Relaxed point defects in Mg3Hg2Se5 (C2)

Each is one defect in a periodic cell, named by the atoms that it adds and removes. Nearby atoms may have rearranged, and its site needn't be the most stable one. Unless it was free, the lattice is the bulk crystal's, which may come from another functional.

Mg in place of one Se atom (Hg10Mg16Se24, charge +2), relaxed in r2SCAN+rVV10:
50
Lattice="-6.7268 0 6.6788 -6.7558 0 -6.7077 0.0145 -15.0337 6.6932" pbc="T T T"
Se -6.11 -1.492 -4.787
Se -7.484 -4.558 -1.977
Mg -2.861 -2.933 -1.376
Mg -9.784 -0.225 -1.357
Mg -9.468 -6.008 -1.28
Se -4.897 -1.389 -0.801
Se -4.651 -7.659 -0.647
Mg -6.77 -2.982 -0.096
Mg -6.701 -9.011 -0.015
Mg -0.077 -0.001 -0.016
Se -2.071 -4.549 0.479
Se -8.838 -1.568 0.535
Se -8.725 -7.596 0.592
Mg -4.028 -5.998 1.208
Mg -4.129 -0.024 1.218
Mg -10.852 -3 1.312
Mg -10.592 -9.089 1.405
Se -6.011 -4.492 1.83
Se -6.02 -10.63 1.952
Hg -8.127 -5.894 2.603
Hg -1.361 -3.14 2.597
Hg -8.108 -0.191 2.645
Hg -1.328 -8.973 2.678
Hg -7.943 -12.91 3.158
Se -3.393 -1.449 3.217
Se -9.815 -10.717 3.269
Se -3.283 -7.319 3.29
Se -10.186 -4.41 3.314
Se -3.456 -13.372 3.442
Hg -5.455 -8.649 3.697
Hg -5.936 -14.832 3.96
Hg -11.995 -11.963 4.048
Hg -12.151 -6.1 4
Hg -5.396 -3.081 3.99
Mg -5.497 -11.93 4.065
Se -0.648 -10.524 4.75
Se -7.509 -7.464 4.712
Se -7.497 -1.551 4.759
Mg -9.414 -9.09 5.22
Mg -2.544 -12.038 5.495
Se -4.673 -10.551 6.02
Se -11.464 -13.592 6.106
Se -4.715 -4.563 6.087
Mg -6.729 -6.011 6.689
Se -8.755 -10.536 7.237
Se -2.061 -13.631 7.395
Mg -6.536 -11.583 7.4
Mg -10.653 -12.032 7.95
Se -5.908 -7.621 8.563
Se -6.068 -13.597 8.731

Mg in place of one Se atom (Hg10Mg16Se24, charge +4), loosely relaxed in r2SCAN+rVV10:
50
Lattice="-6.7268 0 6.6788 -6.7558 0 -6.7077 0.0145 -15.0337 6.6932" pbc="T T T"
Se -6.228 -1.629 -4.521
Hg -5.514 -5.8 -2.534
Mg -7.897 -1.302 -1.962
Se -7.656 -4.334 -1.892
Mg -2.888 -3.006 -1.4
Se -4.849 -7.635 -0.685
Se -5.029 -1.659 -0.717
Mg -6.947 -8.941 -0.09
Mg -6.94 -3.158 0.34
Mg -0.462 -0.39 0.254
Se -2.213 -4.667 0.464
Se -8.859 -1.457 0.504
Se -8.904 -7.56 0.639
Mg -4.209 -0.221 1.162
Mg -4.186 -6.138 1.293
Mg -10.831 -2.936 1.309
Se -5.793 -10.381 1.812
Se -6.034 -4.605 2.132
Hg -1.872 -3.247 2.52
Hg -7.923 -0.01 2.474
Mg -3.429 -10.928 2.72
Hg -8.198 -6.059 2.707
Hg -6.91 -12.153 3.072
Se -10.062 -10.713 3.312
Se -3.346 -7.468 3.314
Se -10.185 -4.401 3.277
Mg -9.923 -13.424 3.354
Se -3.182 -13.384 3.467
Se -3.482 -1.237 3.453
Hg -5.098 -14.963 3.858
Hg -5.538 -8.751 4.096
Hg -5.505 -3 4.2
Se -1.245 -10.394 4.717
Se -7.611 -1.473 4.729
Se -7.735 -13.648 4.906
Se -7.641 -7.522 4.867
Mg -9.586 -9.132 5.348
Mg -2.775 -6.024 5.389
Mg -2.757 -12.244 5.722
Se -4.773 -10.654 5.992
Se -4.72 -4.533 6.144
Mg -6.736 -5.961 6.713
Mg -6.709 -12.096 6.835
Se -8.801 -10.686 7.263
Se -2.079 -13.667 7.676
Mg -4.043 -9.142 7.968
Se -5.842 -7.402 8.658
Hg -7.997 -8.7 8.764
Se -5.805 -13.461 8.86
Hg -5.753 -11.061 10.562

Mg in place of one Se atom (Hg10Mg16Se24, charge -2), relaxed in r2SCAN+rVV10:
50
Lattice="-6.7268 0 6.6788 -6.7558 0 -6.7077 0.0145 -15.0337 6.6932" pbc="T T T"
Se -6.031 -1.502 -4.924
Se -7.492 -4.468 -1.958
Mg -9.439 -6.04 -1.318
Mg -2.737 -2.951 -1.276
Mg -9.413 -0.163 -1.25
Se -4.761 -1.515 -0.672
Se -4.776 -7.394 -0.588
Mg -6.72 -2.994 -0.025
Mg -6.682 -8.859 0.347
Se -1.998 -4.568 0.576
Se -8.841 -7.474 0.746
Se -8.732 -1.612 0.709
Mg -10.763 -3.025 1.321
Mg -10.736 -9.171 1.378
Mg -3.962 -5.999 1.433
Hg -8.618 -11.037 1.887
Se -5.972 -4.486 1.917
Se -5.789 -10.501 2.075
Hg -1.374 -2.946 2.625
Hg -8.127 -5.843 2.733
Se -3.328 -13.368 3.254
Se -3.085 -7.404 3.326
Se -3.425 -1.429 3.348
Se -10.215 -4.364 3.411
Hg -5.337 -14.992 3.823
Hg -12.293 -6.097 3.785
Hg -12.039 -10.369 3.873
Hg -4.991 -8.999 4.064
Hg -5.398 -3.053 4.1
Mg -9.736 -12.082 4.222
Se -7.551 -13.667 4.585
Se -7.364 -7.499 4.671
Se -7.471 -1.5 4.709
Mg -9.536 -8.668 5.191
Mg -2.783 -12.178 5.498
Se -0.884 -10.578 5.554
Se -11.336 -13.568 5.871
Se -4.774 -10.652 6.15
Se -4.69 -4.617 6.141
Se -8.926 -10.768 6.29
Mg -6.776 -12.186 6.531
Mg -6.71 -6.103 6.726
Se -2.047 -13.77 7.336
Mg -10.659 -11.944 7.817
Mg -4.12 -15.028 7.99
Se -6.086 -7.737 8.587
Se -5.895 -13.313 8.667
Hg -7.878 -14.848 9.338
Hg -8.319 -10.28 9.344
Mg -6.675 -14.918 13.237

Mg in place of one Se atom (Hg10Mg16Se24, charge -4), loosely relaxed in r2SCAN+rVV10:
50
Lattice="-6.7268 0 6.6788 -6.7558 0 -6.7077 0.0145 -15.0337 6.6932" pbc="T T T"
Se -6.051 -1.548 -4.756
Hg -5.376 -5.979 -2.621
Hg -6.965 -0.036 -2.039
Se -7.466 -4.498 -1.916
Mg -9.422 -6.025 -1.371
Se -4.669 -1.645 -0.703
Se -4.715 -7.511 -0.541
Mg -6.695 -9.141 -0.164
Mg -6.755 -2.897 -0.018
Se -8.642 -7.553 0.536
Se -2.036 -4.579 0.482
Se -8.863 -1.622 0.532
Mg -10.819 -3.009 1.245
Mg -3.948 -0.078 1.166
Mg -4.006 -5.958 1.337
Mg -10.701 -8.749 1.484
Se -5.682 -10.472 1.768
Se -5.995 -4.474 1.901
Mg -6.435 -12.936 2.236
Hg -7.996 -6.036 2.641
Hg -1.332 -3.029 2.605
Se -3.23 -7.404 3.279
Se -10.071 -4.448 3.257
Se -3.398 -1.503 3.305
Se -10.39 -10.144 3.469
Hg -10.756 -13.12 3.558
Hg -5.304 -9.076 3.938
Se -4.524 -13.135 4.101
Hg -5.516 -2.9 4.051
Hg -8.205 -11.877 4.245
Se -7.562 -1.361 4.509
Se -7.413 -7.549 4.744
Se -0.581 -10.825 4.754
Mg -9.401 -2.966 5.253
Mg -9.678 -14.991 5.406
Mg -9.451 -9.004 5.448
Mg -2.71 -11.98 5.556
Se -4.699 -4.616 6.028
Mg -6.15 -12.094 6.08
Se -4.469 -10.183 6.195
Mg -6.779 -0.192 6.602
Se -11.567 -13.597 6.703
Mg -6.726 -6.008 6.653
Se -8.49 -10.66 7.189
Se -1.827 -13.583 7.461
Se -5.824 -13.514 8.138
Mg -10.259 -12.157 8.427
Se -6.079 -7.421 8.651
Hg -8.525 -14.165 9.069
Hg -7.958 -9.301 9.447

Mg in place of one Se atom (Hg10Mg16Se24, charge +1, atomic moments summing to 0.6 μB), relaxed in r2SCAN+rVV10:
50
Lattice="-6.7268 0 6.6788 -6.7558 0 -6.7077 0.0145 -15.0337 6.6932" pbc="T T T"
Se -6.051 -1.467 -4.766
Hg -5.43 -6.075 -2.676
Se -7.488 -4.532 -1.982
Mg -2.783 -2.995 -1.376
Mg -9.458 -6.008 -1.314
Se -4.776 -1.525 -0.69
Se -4.698 -7.633 -0.615
Mg -6.759 -2.987 -0.069
Mg -6.721 -9.048 0.024
Se -2.057 -4.57 0.522
Se -8.809 -1.515 0.476
Se -8.756 -7.608 0.56
Mg -4.043 -5.99 1.242
Mg -4.02 -0.011 1.216
Mg -10.7 -9.061 1.308
Mg -10.816 -2.962 1.263
Se -6.03 -4.497 1.864
Se -6.11 -10.717 1.979
Hg -8.139 -5.943 2.594
Hg -1.33 -3.052 2.587
Hg -8.108 -0.175 2.63
Hg -1.349 -9 2.672
Se -9.922 -10.558 3.21
Se -3.293 -13.289 3.339
Se -3.33 -7.357 3.299
Se -10.175 -4.402 3.278
Se -3.372 -1.424 3.267
Hg -8.34 -13.096 3.554
Hg -5.471 -8.784 3.688
Mg -5.553 -12.155 4.012
Hg -11.983 -11.95 4.035
Hg -5.382 -3.027 3.992
Hg -5.797 -14.882 4.111
Se -7.486 -7.468 4.706
Se -0.656 -10.504 4.754
Se -7.479 -1.525 4.769
Mg -9.461 -9.024 5.18
Mg -9.566 -15.029 5.27
Mg -2.531 -12.064 5.479
Se -4.729 -10.632 5.945
Se -11.472 -13.581 6.091
Se -4.696 -4.559 6.07
Mg -0.061 -15.004 6.717
Mg -6.724 -5.99 6.664
Se -8.76 -10.502 7.181
Mg -6.59 -11.681 7.315
Se -2.004 -13.556 7.436
Mg -10.679 -11.976 7.902
Se -5.962 -7.576 8.553
Se -6.011 -13.619 8.711

Mg in place of one Se atom (Hg10Mg16Se24, charge -1, atomic moments summing to 0.4 μB), relaxed in r2SCAN+rVV10:
50
Lattice="-6.7268 0 6.6788 -6.7558 0 -6.7077 0.0145 -15.0337 6.6932" pbc="T T T"
Se -6.035 -1.49 -4.883
Hg -5.292 -0.054 -2.776
Se -7.519 -4.525 -1.989
Mg -2.728 -2.961 -1.325
Mg -9.354 -0.178 -1.269
Se -4.829 -7.47 -0.595
Se -4.746 -1.543 -0.606
Mg -6.819 -9.015 0.002
Mg -6.749 -3.033 -0.046
Se -2.038 -4.587 0.543
Se -8.863 -7.582 0.612
Se -8.73 -1.625 0.702
Mg -4.046 -5.975 1.326
Mg -10.785 -3.028 1.29
Se -6.01 -10.605 1.803
Se -6.028 -4.499 1.92
Hg -8.825 -11.232 2.194
Hg -8.118 -5.991 2.635
Hg -1.369 -2.983 2.599
Hg -1.414 -9.137 2.718
Se -3.308 -13.446 3.282
Se -3.427 -7.431 3.312
Se -10.153 -4.397 3.345
Se -3.374 -1.408 3.318
Hg -11.626 -10.26 3.937
Hg -5.393 -9.205 3.909
Hg -12.194 -6.051 3.862
Hg -5.388 -2.991 4.047
Se -7.473 -13.593 4.725
Se -7.514 -7.606 4.678
Se -7.468 -1.487 4.703
Mg -9.557 -12.042 4.759
Se -0.809 -10.581 4.832
Mg -2.733 -6.057 5.346
Mg -2.735 -12.139 5.404
Mg -9.58 -8.904 5.382
Se -11.293 -13.596 5.92
Se -4.724 -10.633 6.059
Se -4.712 -4.604 6.087
Mg -6.76 -6.063 6.599
Mg -6.665 -12.181 6.705
Se -8.794 -10.664 7.072
Se -1.983 -13.671 7.263
Mg -10.791 -12.103 7.943
Mg -4.047 -14.951 7.992
Mg -3.981 -9.207 8.045
Se -6.025 -7.617 8.515
Se -5.803 -13.285 8.809
Hg -7.799 -14.865 9.267
Mg -6.661 -14.944 13.247

Hg in place of one Se atom (Hg11Mg15Se24, charge -2), relaxed in r2SCAN+rVV10:
50
Lattice="-6.7268 0 6.6788 -6.7558 0 -6.7077 0.0145 -15.0337 6.6932" pbc="T T T"
Se -5.905 -1.363 -4.72
Hg -5.39 -5.938 -2.612
Se -7.456 -4.41 -1.998
Mg -9.361 -0.054 -1.446
Mg -9.38 -5.933 -1.343
Se -4.641 -7.567 -0.62
Se -4.604 -1.684 -0.621
Mg -6.685 -9.017 -0.05
Mg -13.41 -0.04 -0.073
Mg -6.685 -2.946 -0.021
Se -8.671 -7.511 0.533
Se -1.96 -4.614 0.54
Se -8.772 -1.562 0.593
Mg -3.965 -0.069 1.188
Mg -3.977 -5.992 1.278
Mg -10.797 -2.96 1.29
Mg -10.644 -8.886 1.379
Se -5.965 -10.544 1.822
Se -6.017 -4.582 1.852
Hg -1.178 -2.891 2.459
Hg -8.063 -6.063 2.701
Hg -9.055 -13.37 3.108
Se -9.974 -10.346 3.29
Se -3.275 -7.333 3.331
Se -10.06 -4.411 3.293
Se -3.355 -1.534 3.27
Se -3.637 -13.472 3.366
Hg -11.932 -12.005 3.945
Hg -5.228 -9.085 3.883
Hg -5.367 -3.072 3.931
Hg -6.926 -11.876 4.249
Hg -6.596 -14.992 4.735
Se -0.627 -10.556 4.728
Se -7.385 -1.514 4.653
Se -7.348 -7.584 4.751
Mg -2.653 -12.065 5.224
Mg -9.385 -9.043 5.348
Mg -9.346 -3.011 5.326
Se -11.347 -13.611 6.038
Se -4.428 -10.408 6.128
Se -4.655 -4.563 6.079
Mg -6.655 -6.024 6.648
Mg -6.477 -11.786 6.872
Se -1.986 -13.688 7.01
Se -8.697 -10.568 7.317
Mg -10.707 -12.051 7.991
Se -5.991 -13.591 8.58
Se -5.94 -7.463 8.626
Hg -8.304 -14.902 9.38
Hg -8.006 -9.002 9.378

Hg in place of one Se atom (Hg11Mg15Se24, charge -4), relaxed in r2SCAN+rVV10:
50
Lattice="-6.7268 0 6.6788 -6.7558 0 -6.7077 0.0145 -15.0337 6.6932" pbc="T T T"
Se -6.367 -1.854 -4.565
Hg -5.184 -0.244 -2.867
Hg -5.442 -5.887 -2.698
Se -10.468 -0.474 -2.659
Se -7.523 -4.452 -2.023
Mg -9.393 -5.993 -1.336
Se -4.725 -7.631 -0.719
Se -4.644 -1.561 -0.483
Mg -6.744 -9.095 -0.139
Mg -6.686 -3.081 -0.067
Mg -0.293 -0.312 0.199
Se -2.03 -4.831 0.282
Se -8.698 -7.57 0.557
Se -8.612 -1.635 0.731
Mg -4.031 -6.055 1.179
Mg -10.891 -2.77 1.154
Mg -10.701 -8.984 1.259
Se -5.882 -10.696 1.698
Se -5.961 -4.526 1.897
Hg -8.142 -11.978 2.629
Hg -8.126 -5.893 2.62
Hg -2.335 -2.916 2.55
Se -10.16 -10.431 3.24
Se -10.176 -4.297 3.167
Se -3.444 -7.308 3.311
Se -3.264 -13.462 3.364
Hg -5.387 -9.138 3.766
Hg -4.948 -2.877 3.85
Se -7.031 -13.414 4.599
Se -0.925 -10.378 4.624
Se -7.401 -7.559 4.609
Hg -12.213 -12.252 4.765
Se -7.446 -1.718 4.776
Mg -9.427 -9.021 5.195
Mg -9.49 -3.085 5.303
Mg -2.711 -12.011 5.378
Mg -8.823 -14.646 5.862
Se -4.667 -10.481 6.026
Se -4.627 -4.524 6.041
Hg -11.411 -14.311 6.422
Mg -6.624 -6.037 6.523
Mg -6.663 -11.938 6.634
Se -8.737 -10.527 7.149
Se -2.136 -13.622 7.304
Mg -10.529 -12.25 7.787
Mg -4.106 -14.974 8.252
Se -5.91 -7.448 8.532
Se -6.045 -13.381 8.589
Hg -8.122 -8.869 9.164
Hg -7.85 -15.027 9.528

Hg in place of one Se atom (Hg11Mg15Se24, charge -1, atomic moments summing to 0.6 μB), relaxed in r2SCAN+rVV10:
50
Lattice="-6.7268 0 6.6788 -6.7558 0 -6.7077 0.0145 -15.0337 6.6932" pbc="T T T"
Se -5.921 -1.384 -4.747
Hg -5.395 -5.947 -2.631
Hg -6.653 -0.004 -2.21
Se -7.473 -4.426 -2.008
Mg -9.43 -0.138 -1.421
Mg -9.398 -5.948 -1.325
Se -4.612 -7.585 -0.658
Se -4.748 -1.58 -0.742
Mg -13.391 -0.031 -0.083
Mg -6.66 -8.999 -0.04
Mg -6.714 -2.989 -0.02
Se -1.993 -4.568 0.505
Se -8.658 -7.512 0.558
Se -8.756 -1.552 0.599
Mg -4.086 -0.082 1.166
Mg -3.966 -6.008 1.251
Mg -10.78 -2.971 1.287
Mg -10.578 -8.935 1.443
Se -5.945 -10.536 1.831
Se -5.992 -4.576 1.854
Hg -1.207 -2.922 2.469
Hg -8.057 -6.047 2.708
Hg -8.81 -13.42 3.069
Se -3.398 -1.501 3.227
Se -9.889 -10.521 3.303
Se -3.246 -7.319 3.319
Se -10.065 -4.399 3.293
Se -3.658 -13.46 3.435
Hg -5.222 -9.01 3.868
Hg -11.979 -12.007 3.959
Hg -5.409 -3.07 3.954
Hg -6.763 -11.829 4.286
Se -7.418 -1.488 4.664
Se -0.625 -10.556 4.753
Se -7.359 -7.581 4.757
Mg -2.661 -12.026 5.288
Mg -9.364 -9.094 5.336
Mg -9.42 -2.952 5.301
Se -11.314 -13.606 6.041
Se -4.415 -10.363 6.148
Se -4.668 -4.552 6.076
Mg -6.674 -6.017 6.663
Mg -6.457 -11.719 6.934
Se -2.033 -13.734 7.085
Se -8.695 -10.566 7.341
Mg -10.685 -12.05 8.029
Se -6.03 -13.577 8.595
Se -5.898 -7.488 8.621
Hg -8.335 -14.884 9.402
Hg -7.98 -8.988 9.384
